Relaxed crystal structures

LiNiF4 (Cmc21), relaxed in r2SCAN+U:
{"group": "Cmc2_1", "cell": {"a": 3.83, "b": 14.173, "c": 4.948}, "sites": [["Li", "4a", 0, 0.7118, 0.273], ["Ni", "4a", 0, 0.0903, -0.0604], ["F", "4a", 0, 0.2065, 0.1239], ["F", "4a", 0, 0.1571, 0.6415], ["F", "4a", 0, 0.0275, 0.2588], ["F", "4a", 0, 0.5994, -0.0296]]}

NaNiF4 (Cmc21), relaxed in r2SCAN:
{"group": "Cmc2_1", "cell": {"a": 3.764, "b": 14.636, "c": 5.236}, "sites": [["Na", "4a", 0, 0.6804, 0.454], ["Ni", "4a", 0, 0.0864, -0.0023], ["F", "4a", 0, 0.1899, 0.1941], ["F", "4a", 0, 0.1566, 0.713], ["F", "4a", 0, 0.0216, 0.3068], ["F", "4a", 0, 0.5863, 0.0081]]}
